Relaxed surfaces of AlFe7 (Im-3m)

Miller indices refer to the conventional cell with roughly a = 5.7 Å. A slab's termination, or an adsorbate's site, needn't be the most stable one. Unless it was free, the lattice is the bulk crystal's, which may come from another functional.

A (321) slab (7 Al and 49 Fe atoms, net moment 130.6 μB), relaxed in r2SCAN with the first 24 atoms held:
56
Lattice="4.984 0 0 -1.6613 12.4323 0 0 0 24.1376" pbc="T T F"
Al 1.661 3.552 10.146
Fe 4.153 3.552 10.146
Fe 0.831 9.768 10.146
Fe 3.323 9.768 10.146
Fe 0 1.332 10.915
Fe 2.492 1.332 10.915
Fe -0.831 7.548 10.915
Fe 1.661 7.548 10.915
Fe 0 5.328 11.684
Fe 2.492 5.328 11.684
Fe -0.831 11.544 11.684
Al 1.661 11.544 11.684
Fe 0.831 3.108 12.453
Fe 3.323 3.108 12.453
Fe 0 9.324 12.453
Fe 2.492 9.324 12.453
Fe 1.661 0.888 13.222
Fe 4.153 0.888 13.222
Fe 0.831 7.104 13.222
Al 3.323 7.104 13.222
Fe 1.661 4.884 13.991
Fe 4.153 4.884 13.991
Fe 0.831 11.1 13.991
Fe 3.323 11.1 13.991
Al 4.714 0.121 6.96
Fe 2.241 0.024 7.247
Fe 4.013 6.114 7.196
Fe 1.561 6.247 7.194
Fe 2.521 4.008 7.768
Fe 1.618 10.252 7.844
Fe 0.023 3.979 7.925
Fe -0.877 10.389 7.914
Al 0.056 8.075 8.446
Fe 0.874 1.715 8.564
Fe 3.35 1.79 8.598
Fe 2.541 8.018 8.628
Fe 0.793 5.798 9.382
Fe 3.286 5.754 9.399
Fe 2.478 12.005 9.362
Fe -0.003 11.998 9.468
Fe 2.512 2.659 14.74
Fe 1.72 8.864 14.725
Al 0.028 2.671 14.782
Fe -0.759 8.913 14.758
Fe 0.741 0.375 15.545
Fe -0.02 6.664 15.499
Fe 3.259 0.423 15.553
Fe 2.469 6.624 15.597
Fe 2.57 10.622 16.223
Fe 3.399 4.353 16.256
Fe 0.903 4.527 16.325
Al 0.091 10.711 16.503
Fe 1.658 2.244 16.885
Fe 1.081 8.38 16.927
Fe 3.549 8.466 16.953
Fe 4.14 2.123 17.077
